Relaxed structures from a DFT study of AlH(acac) adsorbed on Cu(111)

They can include metastable forms and reference structures, such as a clean host or a free molecule. Learned potentials proposed many of the starting structures, and made any amorphous part.

A slab (AlC5Cu64H8O2), relaxed in rev-vdW-DF2 with the first 32 atoms held:
80
Lattice="10.2041 0 0 -5.102 8.837 0 0 0 25" pbc="T T F"
Cu 1.276 0.736 6
Cu 3.826 0.736 6
Cu 6.378 0.736 6
Cu 8.929 0.736 6
Cu 0 2.946 6
Cu 2.551 2.946 6
Cu 5.102 2.946 6
Cu 7.653 2.946 6
Cu -1.276 5.155 6
Cu 1.275 5.155 6
Cu 3.826 5.155 6
Cu 6.378 5.155 6
Cu -2.551 7.364 6
Cu 0 7.364 6
Cu 2.551 7.364 6
Cu 5.102 7.364 6
Cu 0 0 8.083
Cu 2.551 0 8.083
Cu 5.102 0 8.083
Cu 7.653 0 8.083
Cu -1.276 2.209 8.083
Cu 1.275 2.209 8.083
Cu 3.826 2.209 8.083
Cu 6.378 2.209 8.083
Cu -2.551 4.418 8.083
Cu 0 4.418 8.083
Cu 2.551 4.418 8.083
Cu 5.102 4.418 8.083
Cu -3.827 6.628 8.083
Cu -1.276 6.628 8.083
Cu 1.276 6.628 8.083
Cu 3.826 6.628 8.083
Cu -0.036 1.492 10.144
Cu -1.335 3.687 10.141
Cu 1.248 3.711 10.127
Cu 3.796 3.705 10.145
Cu -2.587 5.909 10.143
Cu -0.023 5.917 10.129
Cu 5.066 5.91 10.149
Cu 1.246 8.123 10.145
Cu 3.789 8.119 10.147
Cu 2.515 1.492 10.15
Cu 5.067 1.49 10.156
Cu 7.615 1.507 10.186
Cu 6.356 3.691 10.189
Cu 2.512 5.911 10.155
Cu -3.865 8.12 10.153
Cu -1.311 8.117 10.155
Cu 6.313 0.738 12.216
Cu 8.898 0.743 12.208
Cu 1.232 0.763 12.215
Cu 3.771 0.757 12.226
Cu -0.023 2.984 12.161
Cu 2.507 2.972 12.204
Cu 5.025 2.964 12.215
Cu -1.295 5.197 12.155
Cu 1.234 5.182 12.238
Cu 3.776 5.181 12.216
Cu 6.325 5.2 12.21
Cu -2.595 7.391 12.212
Cu -0.042 7.394 12.206
Cu 2.504 7.387 12.22
Cu 5.056 7.389 12.219
Cu 7.564 2.945 12.368
H 7.462 2.87 14.072
Al -1.269 3.756 14.199
H -0.465 7.762 15.134
H 2.65 2.641 15.166
O -0.051 2.937 15.281
O -1.439 5.229 15.262
C 0.91 3.646 15.8
C -0.37 5.758 15.784
C 0.811 5.032 16
C 2.155 2.895 16.125
C -0.465 7.213 16.097
H 1.67 5.557 16.414
H 1.904 1.942 16.612
H -1.427 7.431 16.583
H 2.853 3.474 16.74
H 0.37 7.571 16.709

A slab (AlC5Cu64H8O2), relaxed in rev-vdW-DF2 with the first 32 atoms held:
80
Lattice="10.2041 0 0 -5.102 8.837 0 0 0 25" pbc="T T F"
Cu 1.276 0.736 6
Cu 3.826 0.736 6
Cu 6.378 0.736 6
Cu 8.929 0.736 6
Cu 0 2.946 6
Cu 2.551 2.946 6
Cu 5.102 2.946 6
Cu 7.653 2.946 6
Cu -1.276 5.155 6
Cu 1.275 5.155 6
Cu 3.826 5.155 6
Cu 6.378 5.155 6
Cu -2.551 7.364 6
Cu 0 7.364 6
Cu 2.551 7.364 6
Cu 5.102 7.364 6
Cu 0 0 8.083
Cu 2.551 0 8.083
Cu 5.102 0 8.083
Cu 7.653 0 8.083
Cu -1.276 2.209 8.083
Cu 1.275 2.209 8.083
Cu 3.826 2.209 8.083
Cu 6.378 2.209 8.083
Cu -2.551 4.418 8.083
Cu 0 4.418 8.083
Cu 2.551 4.418 8.083
Cu 5.102 4.418 8.083
Cu -3.827 6.628 8.083
Cu -1.276 6.628 8.083
Cu 1.276 6.628 8.083
Cu 3.826 6.628 8.083
Cu -0.039 1.496 10.145
Cu 2.514 1.495 10.128
Cu -1.311 3.699 10.144
Cu 1.238 3.704 10.148
Cu 3.791 3.7 10.146
Cu -0.038 5.906 10.139
Cu 2.515 5.911 10.149
Cu -1.319 8.114 10.11
Cu 5.088 1.489 10.168
Cu 7.602 1.488 10.188
Cu 6.345 3.704 10.156
Cu -2.586 5.916 10.161
Cu 5.067 5.91 10.155
Cu -3.858 8.12 10.156
Cu 1.244 8.141 10.169
Cu 3.792 8.121 10.154
Cu 1.225 0.768 12.206
Cu 3.75 0.75 12.154
Cu 8.913 0.762 12.213
Cu -0.039 2.976 12.219
Cu 2.504 2.97 12.204
Cu 5.049 2.989 12.207
Cu 7.62 2.998 12.216
Cu -1.323 5.175 12.212
Cu 1.228 5.181 12.21
Cu 3.783 5.179 12.218
Cu 6.334 5.188 12.228
Cu -2.6 7.395 12.242
Cu -0.076 7.378 12.162
Cu 2.517 7.372 12.205
Cu 5.065 7.387 12.222
Cu 6.377 0.782 12.373
H 6.482 0.825 14.077
Al 4.958 0.029 14.201
H 1.146 1.496 15.137
H -1.299 4.958 15.154
O 3.812 0.965 15.269
O -0.111 7.396 15.278
C 2.789 0.35 15.789
C -1.229 6.967 15.792
C -2.341 7.799 15.995
C 1.615 1.213 16.101
C -1.268 5.513 16.113
H -3.247 7.357 16.406
H 1.949 2.147 16.574
H -0.34 5.214 16.62
H 0.868 0.706 16.722
H -2.144 5.234 16.71

A slab (AlC5Cu64H8O2), relaxed in rev-vdW-DF2 with the first 32 atoms held:
80
Lattice="10.2041 0 0 -5.102 8.837 0 0 0 25" pbc="T T F"
Cu 1.276 0.736 6
Cu 3.826 0.736 6
Cu 6.378 0.736 6
Cu 8.929 0.736 6
Cu 0 2.946 6
Cu 2.551 2.946 6
Cu 5.102 2.946 6
Cu 7.653 2.946 6
Cu -1.276 5.155 6
Cu 1.275 5.155 6
Cu 3.826 5.155 6
Cu 6.378 5.155 6
Cu -2.551 7.364 6
Cu 0 7.364 6
Cu 2.551 7.364 6
Cu 5.102 7.364 6
Cu 0 0 8.083
Cu 2.551 0 8.083
Cu 5.102 0 8.083
Cu 7.653 0 8.083
Cu -1.276 2.209 8.083
Cu 1.275 2.209 8.083
Cu 3.826 2.209 8.083
Cu 6.378 2.209 8.083
Cu -2.551 4.418 8.083
Cu 0 4.418 8.083
Cu 2.551 4.418 8.083
Cu 5.102 4.418 8.083
Cu -3.827 6.628 8.083
Cu -1.276 6.628 8.083
Cu 1.276 6.628 8.083
Cu 3.826 6.628 8.083
Cu -0.033 1.495 10.144
Cu 2.511 1.495 10.145
Cu -2.584 5.913 10.146
Cu 5.067 5.913 10.149
Cu -3.864 8.122 10.148
Cu -1.313 8.121 10.128
Cu 1.242 8.131 10.111
Cu 3.795 8.126 10.139
Cu 5.069 1.491 10.156
Cu 7.615 1.491 10.161
Cu -1.311 3.699 10.156
Cu 1.237 3.718 10.188
Cu 3.791 3.701 10.154
Cu 6.344 3.703 10.155
Cu -0.02 5.895 10.168
Cu 2.5 5.898 10.169
Cu 1.23 0.755 12.219
Cu 3.774 0.764 12.206
Cu 6.327 0.764 12.242
Cu 8.888 0.767 12.212
Cu -0.061 2.949 12.216
Cu 2.521 2.946 12.213
Cu 5.064 2.966 12.222
Cu 7.602 2.967 12.228
Cu -1.339 5.179 12.207
Cu 3.803 5.181 12.205
Cu 6.334 5.181 12.218
Cu -2.595 7.392 12.204
Cu -0.05 7.423 12.156
Cu 2.502 7.423 12.161
Cu 5.056 7.393 12.21
Cu 1.235 5.132 12.373
H 1.249 5.019 14.076
Al 1.189 6.737 14.2
H 3.138 0.493 15.143
H 9.127 0.827 15.161
O -0.189 7.274 15.27
O 2.486 7.43 15.278
C -0.157 8.466 15.792
C 2.31 8.613 15.796
C 6.141 0.335 16
C 3.617 0.225 16.106
C 8.659 0.525 16.119
H 6.081 1.34 16.413
H -2.133 8.312 16.582
H 4.273 8.698 16.624
H 3.692 1.126 16.727
H 8.471 1.422 16.72

A slab (AlC5Cu64H8O2), relaxed in rev-vdW-DF2 with the first 32 atoms held:
80
Lattice="10.2041 0 0 -5.102 8.837 0 0 0 25" pbc="T T F"
Cu 1.276 0.736 6
Cu 3.826 0.736 6
Cu 6.378 0.736 6
Cu 8.929 0.736 6
Cu 0 2.946 6
Cu 2.551 2.946 6
Cu 5.102 2.946 6
Cu 7.653 2.946 6
Cu -1.276 5.155 6
Cu 1.275 5.155 6
Cu 3.826 5.155 6
Cu 6.378 5.155 6
Cu -2.551 7.364 6
Cu 0 7.364 6
Cu 2.551 7.364 6
Cu 5.102 7.364 6
Cu 0 0 8.083
Cu 2.551 0 8.083
Cu 5.102 0 8.083
Cu 7.653 0 8.083
Cu -1.276 2.209 8.083
Cu 1.275 2.209 8.083
Cu 3.826 2.209 8.083
Cu 6.378 2.209 8.083
Cu -2.551 4.418 8.083
Cu 0 4.418 8.083
Cu 2.551 4.418 8.083
Cu 5.102 4.418 8.083
Cu -3.827 6.628 8.083
Cu -1.276 6.628 8.083
Cu 1.276 6.628 8.083
Cu 3.826 6.628 8.083
Cu 2.519 1.495 10.144
Cu 5.063 1.495 10.145
Cu -2.586 5.913 10.149
Cu -0.033 5.913 10.146
Cu -3.857 8.126 10.138
Cu -1.312 8.122 10.148
Cu 1.239 8.121 10.128
Cu 3.793 8.131 10.11
Cu -0.038 1.491 10.161
Cu 7.621 1.491 10.156
Cu -1.309 3.703 10.155
Cu 1.241 3.699 10.156
Cu 3.789 3.719 10.187
Cu 6.343 3.701 10.154
Cu 2.531 5.895 10.168
Cu 5.052 5.898 10.168
Cu 1.235 0.767 12.212
Cu 3.782 0.755 12.219
Cu 6.326 0.764 12.206
Cu 8.879 0.764 12.242
Cu 2.49 2.949 12.216
Cu 5.073 2.946 12.213
Cu -0.05 2.967 12.228
Cu 7.616 2.966 12.222
Cu -1.318 5.181 12.218
Cu 1.212 5.179 12.207
Cu 6.354 5.181 12.205
Cu -2.596 7.393 12.21
Cu -0.044 7.392 12.204
Cu 2.502 7.423 12.156
Cu 5.054 7.424 12.159
Cu 3.787 5.132 12.373
H 3.805 5.02 14.077
Al 3.746 6.738 14.2
H 5.689 0.489 15.136
H 1.47 0.84 15.15
O 2.368 7.272 15.269
O 5.042 7.436 15.276
C 2.396 8.466 15.787
C 4.862 8.62 15.79
C 8.692 0.339 15.993
C 6.168 0.222 16.1
C 1.005 0.538 16.11
H 8.628 1.346 16.403
H 0.419 8.306 16.573
H -3.377 8.716 16.615
H 6.237 1.122 16.721
H 0.813 1.436 16.708

A slab (AlC5Cu64H8O2), relaxed in rev-vdW-DF2 with the first 32 atoms held:
80
Lattice="10.2041 0 0 -5.102 8.837 0 0 0 25" pbc="T T F"
Cu 1.276 0.736 6
Cu 3.826 0.736 6
Cu 6.378 0.736 6
Cu 8.929 0.736 6
Cu 0 2.946 6
Cu 2.551 2.946 6
Cu 5.102 2.946 6
Cu 7.653 2.946 6
Cu -1.276 5.155 6
Cu 1.275 5.155 6
Cu 3.826 5.155 6
Cu 6.378 5.155 6
Cu -2.551 7.364 6
Cu 0 7.364 6
Cu 2.551 7.364 6
Cu 5.102 7.364 6
Cu 0 0 8.083
Cu 2.551 0 8.083
Cu 5.102 0 8.083
Cu 7.653 0 8.083
Cu -1.276 2.209 8.083
Cu 1.275 2.209 8.083
Cu 3.826 2.209 8.083
Cu 6.378 2.209 8.083
Cu -2.551 4.418 8.083
Cu 0 4.418 8.083
Cu 2.551 4.418 8.083
Cu 5.102 4.418 8.083
Cu -3.827 6.628 8.083
Cu -1.276 6.628 8.083
Cu 1.276 6.628 8.083
Cu 3.826 6.628 8.083
Cu -0.033 1.498 10.128
Cu -2.586 5.908 10.145
Cu 2.52 5.908 10.142
Cu -1.307 8.122 10.147
Cu 1.244 8.122 10.149
Cu 2.515 1.494 10.154
Cu 5.069 1.495 10.153
Cu 7.625 1.49 10.156
Cu -1.302 3.696 10.163
Cu 1.237 3.698 10.162
Cu 3.791 3.7 10.152
Cu 6.346 3.699 10.153
Cu -0.032 5.91 10.152
Cu 5.068 5.913 10.152
Cu -3.865 8.124 10.151
Cu 3.796 8.124 10.153
Cu 1.216 0.773 12.223
Cu 3.784 0.76 12.21
Cu 6.341 0.759 12.211
Cu 8.906 0.769 12.231
Cu 2.515 2.971 12.223
Cu 5.06 2.97 12.217
Cu 7.607 2.97 12.226
Cu -1.316 5.182 12.207
Cu 1.236 5.183 12.211
Cu 3.783 5.179 12.215
Cu 6.337 5.178 12.214
Cu -2.589 7.388 12.188
Cu -0.039 7.39 12.217
Cu 2.509 7.386 12.194
Cu 5.064 7.378 12.227
Cu -0.04 2.959 12.264
Al -0.014 1.565 14.465
H 2.156 7.224 14.834
H -1.914 7.489 14.822
H -0.073 3.032 15.103
O 8.889 0.507 15.215
O 1.381 0.629 15.211
C 3.957 8.096 15.527
C -3.776 8.209 15.525
C 5.223 7.492 15.61
C 2.71 7.321 15.789
C -2.463 7.55 15.783
H 5.271 6.435 15.866
H 2.909 6.318 16.183
H -2.568 6.539 16.192
H 2.06 7.884 16.474
H -1.856 8.178 16.451
